Relaxed point defects in Zr3Re10N20 (Pnnm)

Each is one defect in a periodic cell, named by the atoms that it adds and removes. Nearby atoms may have rearranged, and its site needn't be the most stable one. Unless it was free, the lattice is the bulk crystal's, which may come from another functional.

One N vacancy (N79Re40Zr12), relaxed in r2SCAN:
131
Lattice="0 -9.8314 0 -10.9126 0 0 -21.8252 0 -14.1783" pbc="T T T"
N -25.817 -9.014 -12.783
N -23.339 -9.016 -12.77
N -20.362 -5.773 -12.78
Re -24.602 -5.747 -12.768
Re -30 -4.102 -12.761
N -25.811 -4.096 -12.793
N -23.331 -4.104 -12.763
N -28.779 -0.861 -12.785
Re -24.603 -0.832 -12.77
N -20.355 -0.82 -12.78
Re -29.991 -9.013 -12.743
N -28.751 -5.731 -12.704
Zr -21.803 -9.79 -11.478
Re -24.575 -8.185 -11.357
Re -19.107 -6.572 -11.356
Zr -21.822 -4.928 -11.45
Re -24.573 -3.267 -11.359
Re -19.11 -1.655 -11.361
N -20.365 -8.206 -11.34
N -17.847 -8.178 -11.29
N -25.821 -6.557 -11.309
N -23.339 -6.534 -11.344
N -20.362 -3.307 -11.344
N -17.865 -3.279 -11.307
N -25.827 -1.644 -11.313
N -23.341 -1.608 -11.344
N -23.327 -9.022 -9.967
N -20.367 -5.734 -9.962
N -23.323 -4.103 -9.966
N -20.358 -0.813 -9.968
N -25.81 -8.99 -9.925
Re -19.108 -9.021 -9.914
Zr -16.394 -7.369 -9.868
N -17.881 -5.75 -9.914
Re -24.569 -5.724 -9.915
N -25.808 -4.077 -9.927
Re -19.121 -4.108 -9.911
Zr -16.383 -2.46 -9.866
Re -24.574 -0.808 -9.918
N -17.873 -0.841 -9.927
N -20.359 -8.194 -8.485
N -17.873 -8.182 -8.504
Re -13.629 -8.207 -8.504
N -23.327 -6.553 -8.489
N -14.893 -6.562 -8.505
Re -19.148 -6.539 -8.501
N -20.36 -3.274 -8.485
N -17.877 -3.267 -8.507
Re -13.63 -3.291 -8.504
N -23.332 -1.636 -8.49
Re -19.143 -1.623 -8.505
N -14.901 -1.649 -8.508
Re -19.089 -9.032 -7.089
N -14.838 -8.997 -7.089
N -12.382 -9.016 -7.089
Zr -10.934 -7.378 -7.089
N -20.4 -5.73 -7.089
N -17.939 -5.745 -7.089
Re -13.679 -5.714 -7.089
Re -19.094 -4.115 -7.089
N -14.836 -4.084 -7.089
N -12.379 -4.096 -7.089
Zr -10.942 -2.449 -7.089
N -20.393 -0.816 -7.089
N -17.935 -0.832 -7.089
Re -13.687 -0.799 -7.089
N -17.873 -8.182 -5.675
Re -13.629 -8.207 -5.674
N -9.447 -8.194 -5.693
N -14.893 -6.562 -5.673
N -12.415 -6.553 -5.689
Re -19.148 -6.539 -5.677
N -17.877 -3.267 -5.671
Re -13.63 -3.291 -5.674
N -9.447 -3.274 -5.693
Re -19.143 -1.623 -5.673
N -14.901 -1.649 -5.67
N -12.419 -1.636 -5.688
N -14.897 -8.99 -4.254
Re -8.196 -9.021 -4.264
Zr -16.394 -7.369 -4.31
N -6.968 -5.75 -4.264
Re -13.657 -5.724 -4.264
N -14.895 -4.077 -4.251
Re -8.209 -4.108 -4.267
Zr -16.383 -2.46 -4.312
Re -13.661 -0.808 -4.26
N -6.961 -0.841 -4.251
N -12.414 -9.022 -4.211
N -9.454 -5.734 -4.216
N -12.41 -4.103 -4.212
N -9.445 -0.813 -4.21
N -6.934 -8.178 -2.888
N -14.909 -6.557 -2.869
N -6.952 -3.279 -2.872
N -14.914 -1.644 -2.865
Re -13.663 -8.185 -2.822
N -9.452 -8.206 -2.839
Re -8.194 -6.572 -2.822
N -12.426 -6.534 -2.834
Re -13.66 -3.267 -2.82
N -9.45 -3.307 -2.835
Re -8.197 -1.655 -2.818
N -12.429 -1.608 -2.834
Zr -10.891 -9.79 -2.701
Zr -10.909 -4.928 -2.729
N -6.925 -5.731 -1.474
N -12.426 -9.016 -1.408
Re -8.165 -9.013 -1.435
N -3.992 -9.014 -1.395
N -9.45 -5.773 -1.399
Re -2.777 -5.747 -1.41
N -12.419 -4.104 -1.415
Re -8.175 -4.102 -1.417
N -3.986 -4.096 -1.386
N -6.954 -0.861 -1.394
N -9.443 -0.82 -1.398
Re -2.778 -0.832 -1.408
Zr -5.542 -9.82 0
N -6.942 -8.196 0
Re -2.734 -8.174 0
Re -8.151 -6.553 0
N -4.026 -6.561 0
N -1.571 -6.544 0
Zr -5.526 -4.975 0
N -9.387 -3.32 0
N -6.926 -3.297 0
Re -2.72 -3.255 0
Re -8.23 -1.682 0
N -4.021 -1.637 0
N -1.563 -1.622 0
